Relaxed structures from a DFT study of interstitial Li at the extrinsic stacking fault on (111) in Si (Fd-3m)

They can include metastable forms, forms that only their symmetry keeps from distorting, and reference structures, such as a clean host or a free molecule. Many lattices were held, and may come from another functional. Learned potentials proposed many of the starting structures, and made any amorphous part.

A periodic cell with the fault and a point defect at one site (1 Li and 240 Si atoms, charge +1), relaxed in r2SCAN:
241
Lattice="11.54 -6.6626 0 0 13.3252 0 0 0 31.4439" pbc="T T T"
Si 5.771 -3.331 2.335
Si 9.617 -3.331 2.335
Si 0.001 0 2.335
Si 3.848 0 2.334
Si 7.695 0 2.335
Si 1.924 3.332 2.334
Si 5.771 3.332 2.334
Si 9.618 3.331 2.335
Si 0.001 6.663 2.335
Si 3.848 6.663 2.334
Si 7.694 6.663 2.335
Si 1.924 9.994 2.335
Si 7.694 -4.442 3.118
Si 1.924 -1.11 3.118
Si 5.771 -1.11 3.118
Si 9.618 -1.111 3.118
Si 0.001 2.221 3.117
Si 3.848 2.221 3.117
Si 7.694 2.221 3.117
Si 1.925 5.552 3.117
Si 5.771 5.552 3.117
Si 9.617 5.552 3.118
Si 0.002 8.884 3.118
Si 3.848 8.883 3.116
Si 7.694 -4.442 5.473
Si 1.924 -1.11 5.473
Si 5.771 -1.11 5.473
Si 9.618 -1.111 5.473
Si 0.001 2.221 5.471
Si 3.847 2.22 5.472
Si 7.694 2.221 5.471
Si 1.924 5.552 5.472
Si 5.771 5.552 5.472
Si 9.617 5.552 5.473
Si 0.001 8.883 5.473
Si 3.847 8.883 5.471
Si 9.618 -5.552 6.254
Si 3.848 -2.222 6.253
Si 7.694 -2.221 6.256
Si 1.924 1.111 6.256
Si 5.771 1.112 6.256
Si 9.617 1.111 6.254
Si 0.002 4.441 6.256
Si 3.848 4.442 6.252
Si 7.693 4.441 6.256
Si 1.925 7.772 6.256
Si 5.77 7.772 6.256
Si 0.001 11.104 6.256
Si 9.622 -5.55 8.608
Si 7.695 -2.221 8.61
Si 1.923 1.11 8.612
Si 5.773 1.11 8.612
Si 9.614 1.112 8.608
Si 0 4.44 8.612
Si 3.848 4.442 8.608
Si 7.695 4.44 8.612
Si 1.925 7.774 8.612
Si 5.77 7.774 8.612
Si 0.001 11.104 8.61
Si 3.848 11.099 8.607
Si 5.772 -3.331 9.395
Si 9.617 -3.331 9.395
Si 0.001 -0.001 9.395
Si 3.848 -0.004 9.384
Si 7.695 -0.001 9.395
Si 11.539 0.001 9.385
Si 1.928 3.333 9.394
Si 5.768 3.333 9.394
Si 9.619 3.331 9.395
Si 3.848 6.659 9.394
Si 7.697 6.664 9.384
Si 1.924 9.994 9.395
Si 9.621 -3.329 11.747
Si 0.005 0 11.747
Si 3.848 -0.047 11.734
Si 7.69 0 11.747
Si 11.503 0.021 11.736
Si 9.615 3.333 11.747
Si 7.733 6.683 11.735
Si 1.923 9.989 11.747
Si 5.773 9.989 11.747
Si 1.919 3.326 11.751
Si 5.777 3.326 11.75
Si 3.848 6.669 11.751
Si 7.699 -4.433 12.545
Si 11.538 -4.445 12.546
Si 5.778 -1.12 12.545
Si 9.607 -1.113 12.545
Si 3.848 2.162 12.523
Si 7.698 2.217 12.546
Si 11.537 2.23 12.545
Si 9.629 5.549 12.545
Si 1.878 5.578 12.524
Si 5.819 5.578 12.523
Si 3.848 8.887 12.546
Si 1.917 12.205 12.546
Li 3.849 4.431 13.725
Si 7.698 -4.433 14.917
Si 11.537 -4.445 14.917
Si 5.779 -1.12 14.917
Si 9.607 -1.114 14.918
Si 3.848 2.163 14.939
Si 7.699 2.217 14.917
Si 11.537 2.23 14.918
Si 9.629 5.549 14.918
Si 1.878 5.578 14.938
Si 5.818 5.578 14.938
Si 3.848 8.887 14.917
Si 1.918 12.205 14.918
Si 9.621 -3.33 15.715
Si 0.005 0 15.715
Si 3.848 -0.046 15.728
Si 7.691 0 15.715
Si 11.503 0.02 15.726
Si 1.919 3.326 15.711
Si 5.777 3.326 15.711
Si 9.615 3.333 15.715
Si 3.848 6.668 15.71
Si 7.732 6.683 15.726
Si 1.923 9.989 15.715
Si 5.772 9.989 15.715
Si 5.772 -3.331 18.065
Si 9.617 -3.331 18.065
Si 0.001 -0.001 18.065
Si 3.848 -0.004 18.075
Si 7.695 -0.001 18.065
Si 11.539 0.001 18.075
Si 1.928 3.333 18.066
Si 5.768 3.333 18.066
Si 9.619 3.331 18.065
Si 3.848 6.659 18.065
Si 7.697 6.664 18.075
Si 1.924 9.995 18.065
Si 9.621 -5.55 18.856
Si 7.694 -2.221 18.853
Si 1.923 1.11 18.851
Si 5.773 1.11 18.851
Si 9.614 1.112 18.856
Si 0 4.44 18.851
Si 3.848 4.442 18.854
Si 7.695 4.44 18.851
Si 1.925 7.774 18.851
Si 5.77 7.774 18.851
Si 0.001 11.105 18.853
Si 3.848 11.1 18.856
Si 9.618 -5.552 21.228
Si 3.847 -2.222 21.229
Si 7.694 -2.221 21.227
Si 1.924 1.111 21.226
Si 5.771 1.111 21.225
Si 9.617 1.111 21.228
Si 0.001 4.442 21.226
Si 3.847 4.442 21.228
Si 7.693 4.441 21.225
Si 1.925 7.773 21.225
Si 5.77 7.773 21.226
Si 0.001 11.105 21.227
Si 5.771 -3.332 22.013
Si 9.618 -3.33 22.013
Si 0.001 0 22.013
Si 3.848 0.001 22.012
Si 7.694 0 22.013
Si 1.924 3.332 22.013
Si 5.771 3.331 22.013
Si 9.617 3.332 22.013
Si 0.001 6.663 22.012
Si 3.847 6.663 22.013
Si 7.694 6.663 22.012
Si 1.924 9.994 22.013
Si 5.771 -3.332 24.366
Si 9.618 -3.33 24.366
Si 0.001 0 24.366
Si 3.847 0.001 24.365
Si 7.693 0 24.366
Si 1.924 3.332 24.366
Si 5.771 3.332 24.366
Si 9.617 3.332 24.366
Si 0.001 6.663 24.365
Si 3.847 6.663 24.367
Si 7.694 6.663 24.366
Si 1.924 9.994 24.366
Si 7.694 -4.441 25.148
Si 1.924 -1.11 25.148
Si 5.77 -1.11 25.148
Si 9.617 -1.11 25.148
Si 0.001 2.221 25.148
Si 3.847 2.221 25.148
Si 7.694 2.221 25.148
Si 1.924 5.553 25.148
Si 5.771 5.553 25.148
Si 9.618 5.553 25.148
Si 0.001 8.884 25.148
Si 3.847 8.884 25.149
Si 7.694 -4.441 27.503
Si 1.924 -1.11 27.503
Si 5.77 -1.11 27.503
Si 9.617 -1.11 27.503
Si 0.001 2.221 27.503
Si 3.847 2.221 27.503
Si 7.694 2.221 27.503
Si 1.924 5.553 27.503
Si 5.771 5.553 27.503
Si 9.617 5.553 27.503
Si 0 8.884 27.503
Si 3.847 8.884 27.504
Si 9.618 -5.552 28.286
Si 3.847 -2.221 28.286
Si 7.694 -2.22 28.286
Si 1.924 1.111 28.286
Si 5.771 1.111 28.286
Si 9.617 1.111 28.286
Si 0.001 4.442 28.286
Si 3.847 4.442 28.285
Si 7.694 4.442 28.286
Si 1.924 7.773 28.286
Si 5.771 7.774 28.286
Si 0.001 11.105 28.286
Si 9.618 -5.552 30.641
Si 3.848 -2.22 30.641
Si 7.694 -2.22 30.641
Si 1.924 1.111 30.641
Si 5.771 1.111 30.641
Si 9.618 1.111 30.641
Si 0.001 4.442 30.641
Si 3.848 4.442 30.64
Si 7.695 4.442 30.641
Si 1.924 7.774 30.641
Si 5.771 7.774 30.641
Si 0.001 11.105 30.641
Si 5.771 -3.331 31.424
Si 9.618 -3.331 31.424
Si 0.001 0 31.424
Si 3.848 0.001 31.423
Si 7.695 0.001 31.424
Si 1.925 3.332 31.423
Si 5.771 3.332 31.423
Si 9.618 3.332 31.424
Si 0.001 6.663 31.424
Si 3.848 6.663 31.423
Si 7.695 6.663 31.424
Si 1.924 9.995 31.424

A periodic cell with the fault and a point defect at one site (1 Li and 240 Si atoms, charge +1), relaxed in r2SCAN:
241
Lattice="11.54 -6.6626 0 0 13.3252 0 0 0 31.4439" pbc="T T T"
Si 5.767 -3.331 2.33
Si 9.567 -3.301 2.312
Si 3.862 -0.008 2.323
Si 7.692 0.004 2.33
Si 1.926 3.346 2.324
Si 9.624 3.332 2.33
Si 5.824 3.362 2.312
Si 0 6.658 2.33
Si 3.851 6.658 2.33
Si 7.699 6.667 2.33
Si 11.529 6.655 2.324
Si 1.926 9.934 2.312
Si 11.476 -4.404 3.097
Si 5.779 -1.114 3.13
Si 9.614 -1.097 3.129
Si 7.71 2.218 3.129
Si 11.533 2.21 3.129
Si 3.916 2.259 3.097
Si 9.613 5.549 3.13
Si 1.925 5.56 3.13
Si 5.777 5.566 3.129
Si 3.858 8.873 3.129
Si 7.682 8.881 3.129
Si 1.926 12.138 3.098
Li 1.928 1.112 3.911
Si 7.693 -4.44 5.483
Si 11.528 -4.434 5.492
Si 5.776 -1.113 5.483
Si 9.616 -1.11 5.483
Si 3.863 2.229 5.492
Si 7.697 2.223 5.483
Si 9.615 5.55 5.483
Si 1.925 5.557 5.483
Si 5.775 5.553 5.483
Si 0.002 8.881 5.483
Si 3.848 8.881 5.483
Si 1.925 12.198 5.492
Si 3.858 -2.224 6.273
Si 7.697 -2.222 6.273
Si 1.926 1.11 6.35
Si 5.78 1.104 6.273
Si 9.619 1.11 6.273
Si 7.693 4.441 6.273
Si 11.532 4.438 6.273
Si 0.004 4.452 6.273
Si 3.847 4.452 6.273
Si 1.925 7.775 6.273
Si 5.772 7.773 6.273
Si 9.611 7.767 6.273
Si 9.616 -5.549 8.628
Si 7.694 -2.22 8.628
Si 11.538 -2.219 8.628
Si 5.774 1.113 8.628
Si 9.618 1.111 8.627
Si 3.852 4.443 8.628
Si 7.696 4.443 8.627
Si 1.925 7.772 8.628
Si 5.772 7.774 8.627
Si 0.002 11.101 8.628
Si 3.848 11.101 8.629
Si 1.925 1.111 8.69
Si 5.773 -3.332 9.412
Si 9.617 -3.33 9.413
Si 3.861 -0.007 9.421
Si 7.696 0 9.412
Si 1.925 3.347 9.421
Si 5.774 3.333 9.413
Si 9.617 3.331 9.412
Si 0.001 6.664 9.412
Si 3.849 6.664 9.412
Si 7.694 6.663 9.412
Si 11.529 6.656 9.421
Si 1.925 9.992 9.413
Si 5.771 -3.331 11.765
Si 9.617 -3.33 11.766
Si 3.85 -0.001 11.773
Si 7.694 0.001 11.765
Si 1.924 3.334 11.773
Si 5.772 3.332 11.766
Si 9.618 3.332 11.765
Si 0.001 6.663 11.765
Si 3.848 6.663 11.765
Si 7.694 6.663 11.765
Si 11.539 6.662 11.773
Si 1.924 9.993 11.766
Si 7.694 -4.441 12.552
Si 1.924 -1.111 12.553
Si 5.774 -1.111 12.555
Si 9.618 -1.11 12.552
Si 0 2.222 12.553
Si 3.849 2.222 12.553
Si 7.695 2.221 12.552
Si 1.925 5.556 12.555
Si 5.771 5.553 12.552
Si 9.615 5.551 12.555
Si 0.001 8.884 12.552
Si 3.848 8.884 12.552
Si 7.694 -4.441 14.925
Si 1.924 -1.11 14.926
Si 5.771 -1.11 14.927
Si 9.617 -1.11 14.925
Si 0 2.222 14.926
Si 3.847 2.222 14.927
Si 7.694 2.221 14.925
Si 1.924 5.554 14.927
Si 5.77 5.553 14.925
Si 9.616 5.552 14.927
Si 0 8.884 14.925
Si 3.847 8.884 14.925
Si 5.77 -3.331 15.711
Si 9.617 -3.331 15.711
Si 0 0 15.711
Si 3.847 0 15.711
Si 7.694 0.001 15.711
Si 1.924 3.332 15.711
Si 5.771 3.332 15.711
Si 9.617 3.331 15.711
Si 0 6.663 15.711
Si 3.847 6.664 15.711
Si 7.693 6.663 15.711
Si 1.924 9.994 15.711
Si 5.771 -3.331 18.062
Si 9.617 -3.33 18.062
Si 0 0.001 18.061
Si 3.847 0.001 18.062
Si 7.694 0.001 18.062
Si 1.924 3.332 18.062
Si 5.771 3.332 18.061
Si 9.617 3.332 18.062
Si 0 6.664 18.062
Si 3.847 6.664 18.062
Si 7.694 6.664 18.062
Si 1.924 9.995 18.062
Si 9.617 -5.551 18.847
Si 3.847 -2.22 18.847
Si 7.694 -2.22 18.847
Si 1.924 1.111 18.846
Si 5.77 1.111 18.847
Si 9.617 1.111 18.847
Si 0 4.443 18.847
Si 3.847 4.443 18.847
Si 7.694 4.442 18.847
Si 1.924 7.774 18.847
Si 5.77 7.774 18.847
Si 0 11.105 18.847
Si 9.617 -5.551 21.22
Si 3.847 -2.22 21.22
Si 7.694 -2.22 21.22
Si 1.924 1.111 21.219
Si 5.771 1.111 21.22
Si 9.617 1.111 21.22
Si 0 4.443 21.22
Si 3.847 4.443 21.22
Si 7.694 4.443 21.22
Si 1.924 7.774 21.22
Si 5.77 7.774 21.22
Si 0 11.105 21.22
Si 5.771 -3.33 22.006
Si 9.617 -3.33 22.006
Si 0.001 0.001 22.005
Si 3.847 0.001 22.005
Si 7.694 0.001 22.006
Si 1.924 3.332 22.005
Si 5.771 3.332 22.006
Si 9.617 3.332 22.006
Si 0.001 6.664 22.006
Si 3.847 6.664 22.006
Si 7.694 6.663 22.006
Si 1.924 9.995 22.006
Si 5.771 -3.331 24.358
Si 9.617 -3.33 24.358
Si 0.001 0.001 24.358
Si 3.847 0.001 24.358
Si 7.694 0.001 24.358
Si 1.924 3.332 24.358
Si 5.771 3.332 24.359
Si 9.617 3.332 24.358
Si 0.001 6.664 24.359
Si 3.848 6.664 24.358
Si 7.694 6.663 24.358
Si 1.924 9.995 24.358
Si 7.694 -4.441 25.141
Si 1.924 -1.109 25.14
Si 5.771 -1.109 25.139
Si 9.618 -1.11 25.141
Si 0.001 2.222 25.14
Si 3.848 2.222 25.14
Si 7.694 2.222 25.141
Si 1.924 5.553 25.139
Si 5.771 5.553 25.141
Si 9.618 5.553 25.139
Si 0.001 8.885 25.141
Si 3.848 8.885 25.141
Si 7.694 -4.441 27.495
Si 1.925 -1.11 27.495
Si 5.771 -1.109 27.493
Si 9.618 -1.109 27.496
Si 0.001 2.222 27.495
Si 3.849 2.222 27.495
Si 7.695 2.221 27.495
Si 1.925 5.552 27.493
Si 5.771 5.553 27.495
Si 9.619 5.553 27.493
Si 0.001 8.884 27.495
Si 3.848 8.884 27.495
Si 9.618 -5.552 28.278
Si 3.848 -2.22 28.278
Si 7.694 -2.219 28.275
Si 1.925 1.111 28.275
Si 5.771 1.111 28.277
Si 9.618 1.111 28.279
Si 0.002 4.442 28.278
Si 3.848 4.442 28.278
Si 7.696 4.443 28.275
Si 1.925 7.772 28.275
Si 5.771 7.774 28.279
Si 0.001 11.106 28.278
Si 3.851 -2.222 30.633
Si 7.69 -2.218 30.629
Si 1.925 1.111 30.63
Si 5.774 1.109 30.633
Si 9.618 1.111 30.634
Si 0.001 4.445 30.633
Si 3.848 4.445 30.633
Si 7.7 4.445 30.629
Si 1.925 7.767 30.629
Si 5.772 7.773 30.634
Si 9.616 7.772 30.633
Si -0.001 11.103 30.633
Si 5.772 -3.332 31.42
Si 9.615 -3.329 31.405
Si 0.003 0.001 31.412
Si 3.847 0.001 31.412
Si 7.696 0.001 31.42
Si 1.925 3.33 31.412
Si 5.775 3.334 31.404
Si 9.618 3.331 31.42
Si 0.001 6.664 31.42
Si 3.849 6.664 31.42
Si 7.694 6.663 31.42
Si 1.925 9.99 31.404

A periodic cell with the fault and a point defect at one site (1 Li and 240 Si atoms, charge +1), relaxed in r2SCAN:
241
Lattice="11.54 -6.6626 0 0 13.3252 0 0 0 31.4439" pbc="T T T"
Si 5.773 -3.332 2.338
Si 9.619 -3.332 2.338
Si 0.002 -0.001 2.338
Si 3.849 -0.001 2.338
Si 7.696 -0.001 2.338
Si 1.926 3.331 2.339
Si 5.772 3.33 2.338
Si 9.619 3.331 2.338
Si 0.003 6.662 2.338
Si 3.849 6.662 2.338
Si 7.696 6.662 2.338
Si 1.926 9.994 2.338
Si 7.696 -4.442 3.12
Si 1.926 -1.111 3.121
Si 5.773 -1.111 3.121
Si 9.619 -1.111 3.12
Si 0.003 2.22 3.121
Si 3.849 2.22 3.121
Si 7.696 2.22 3.12
Si 1.926 5.552 3.121
Si 5.772 5.551 3.12
Si 9.619 5.552 3.121
Si 0.003 8.883 3.12
Si 3.849 8.883 3.12
Si 7.696 -4.443 5.475
Si 1.925 -1.111 5.476
Si 5.772 -1.111 5.476
Si 9.619 -1.112 5.475
Si 0.002 2.22 5.476
Si 3.848 2.22 5.476
Si 7.695 2.22 5.475
Si 1.925 5.552 5.476
Si 5.772 5.551 5.475
Si 9.618 5.551 5.476
Si 0.002 8.883 5.475
Si 3.849 8.883 5.475
Si 9.619 -5.553 6.258
Si 3.849 -2.221 6.258
Si 7.696 -2.222 6.258
Si 1.925 1.11 6.258
Si 5.772 1.11 6.258
Si 9.619 1.11 6.255
Si 0.002 4.441 6.258
Si 3.849 4.441 6.258
Si 7.695 4.441 6.258
Si 1.926 7.773 6.258
Si 5.772 7.772 6.255
Si 0.002 11.104 6.258
Si 9.617 -5.553 8.613
Si 3.847 -2.222 8.613
Si 7.695 -2.222 8.613
Si 1.924 1.109 8.614
Si 5.771 1.11 8.613
Si 9.617 1.11 8.609
Si 0 4.441 8.613
Si 3.848 4.441 8.613
Si 7.693 4.441 8.612
Si 1.924 7.773 8.613
Si 5.771 7.772 8.609
Si 0 11.103 8.613
Si 5.772 -3.333 9.392
Si 9.618 -3.332 9.396
Si 0 -0.001 9.394
Si 3.848 -0.001 9.395
Si 7.695 0 9.392
Si 1.924 3.331 9.394
Si 5.77 3.33 9.396
Si 9.617 3.33 9.392
Si 0 6.663 9.392
Si 3.848 6.663 9.392
Si 7.693 6.662 9.392
Si 1.924 9.994 9.396
Si 3.846 -0.001 11.749
Si 7.697 0.001 11.745
Si 11.535 0.003 11.745
Si 1.922 3.333 11.748
Si 5.77 3.332 11.75
Si 9.615 3.326 11.745
Si 3.849 6.665 11.745
Si 7.687 6.664 11.745
Si 11.537 6.661 11.749
Si 5.769 9.989 11.745
Si 9.613 -3.33 11.75
Si 1.922 9.991 11.75
Si 1.922 -1.11 12.532
Si 5.774 -1.113 12.522
Si 9.617 -1.11 12.538
Si -0.001 2.221 12.531
Si 3.845 2.221 12.531
Si 7.692 2.22 12.537
Si 11.538 2.222 12.538
Si 9.61 5.549 12.523
Si 1.922 5.558 12.522
Si 5.768 5.552 12.537
Si 3.847 8.884 12.538
Si 7.692 8.882 12.538
Si 11.525 -4.432 14.905
Si 5.82 -1.138 14.892
Si 9.621 -1.109 14.911
Si 3.857 2.231 14.905
Si 7.689 2.218 14.91
Si 11.536 2.227 14.91
Si 9.563 5.524 14.892
Si 1.922 5.616 14.892
Si 5.763 5.553 14.91
Si 3.848 8.891 14.91
Si 7.695 8.881 14.91
Si 1.921 12.202 14.906
Si 9.608 -3.326 15.714
Si 3.911 -0.037 15.681
Si 7.706 0.004 15.712
Si 11.529 0.013 15.713
Si 5.775 3.336 15.713
Si 9.61 3.319 15.712
Si 1.921 3.413 15.68
Si 11.472 6.626 15.682
Si 3.855 6.676 15.713
Si 7.677 6.667 15.713
Si 1.922 9.988 15.714
Si 5.773 9.983 15.713
Li 1.924 1.121 16.494
Si 5.772 -3.33 18.063
Si 9.611 -3.328 18.063
Si 3.859 -0.006 18.071
Si 7.695 0 18.063
Si 5.772 3.334 18.062
Si 9.612 3.332 18.062
Si 1.922 3.35 18.071
Si 0 6.667 18.063
Si 3.846 6.667 18.063
Si 7.69 6.662 18.063
Si 11.524 6.656 18.071
Si 1.922 9.991 18.062
Si 9.607 -5.545 18.855
Si 7.69 -2.218 18.856
Si 11.529 -2.216 18.854
Si 1.921 1.112 18.932
Si 5.776 1.117 18.855
Si 9.616 1.112 18.855
Si 3.855 4.447 18.854
Si 7.693 4.444 18.855
Si 1.922 7.772 18.856
Si 5.769 7.775 18.855
Si 0 11.095 18.855
Si 3.844 11.096 18.854
Si 9.613 -5.55 21.229
Si 7.693 -2.22 21.229
Si 11.537 -2.219 21.229
Si 5.773 1.112 21.229
Si 9.617 1.111 21.228
Si 3.85 4.444 21.229
Si 7.693 4.442 21.228
Si 1.924 7.773 21.229
Si 5.77 7.774 21.228
Si 0 11.102 21.229
Si 3.847 11.102 21.229
Si 1.923 1.111 21.29
Si 5.772 -3.332 22.017
Si 9.616 -3.33 22.017
Si 3.86 -0.007 22.025
Si 7.695 0 22.017
Si 1.924 3.347 22.025
Si 5.771 3.332 22.017
Si 9.615 3.331 22.017
Si 0 6.664 22.017
Si 3.847 6.664 22.017
Si 7.692 6.662 22.017
Si 11.527 6.656 22.025
Si 1.924 9.993 22.017
Si 5.771 -3.331 24.37
Si 9.618 -3.331 24.37
Si -0.001 -0.001 24.378
Si 3.85 -0.001 24.378
Si 7.695 0.001 24.37
Si 1.925 3.334 24.378
Si 5.772 3.332 24.371
Si 9.618 3.331 24.37
Si 0.001 6.663 24.37
Si 3.848 6.663 24.37
Si 7.695 6.663 24.37
Si 1.925 9.994 24.371
Si 7.695 -4.442 25.152
Si 1.925 -1.112 25.154
Si 5.774 -1.112 25.155
Si 9.618 -1.11 25.153
Si 0 2.222 25.154
Si 3.85 2.222 25.154
Si 7.695 2.221 25.152
Si 1.925 5.556 25.156
Si 5.772 5.553 25.153
Si 9.616 5.551 25.155
Si 0.001 8.884 25.153
Si 3.849 8.884 25.153
Si 7.696 -4.441 27.507
Si 1.926 -1.11 27.509
Si 5.773 -1.111 27.509
Si 9.619 -1.11 27.508
Si 0.002 2.221 27.509
Si 3.849 2.221 27.509
Si 7.696 2.221 27.507
Si 1.926 5.553 27.51
Si 5.773 5.553 27.508
Si 9.619 5.552 27.509
Si 0.002 8.884 27.508
Si 3.849 8.884 27.508
Si 9.619 -5.552 28.291
Si 3.85 -2.221 28.291
Si 7.697 -2.221 28.291
Si 1.926 1.111 28.291
Si 5.773 1.111 28.291
Si 9.619 1.111 28.29
Si 0.002 4.442 28.291
Si 3.85 4.442 28.291
Si 7.695 4.442 28.291
Si 1.926 7.774 28.291
Si 5.773 7.773 28.29
Si 0.002 11.104 28.291
Si 9.619 -5.552 30.645
Si 3.849 -2.221 30.645
Si 7.696 -2.221 30.645
Si 1.926 1.11 30.645
Si 5.773 1.11 30.645
Si 9.619 1.11 30.645
Si 0.003 4.442 30.646
Si 3.849 4.442 30.645
Si 7.696 4.441 30.645
Si 1.926 7.773 30.646
Si 5.773 7.773 30.645
Si 0.003 11.104 30.645
Si 5.773 -3.332 31.427
Si 9.62 -3.332 31.428
Si 0.003 0 31.428
Si 3.85 0 31.428
Si 7.696 0 31.427
Si 1.926 3.331 31.428
Si 5.773 3.331 31.428
Si 9.619 3.331 31.427
Si 0.003 6.663 31.428
Si 3.849 6.663 31.428
Si 7.696 6.662 31.427
Si 1.926 9.994 31.428
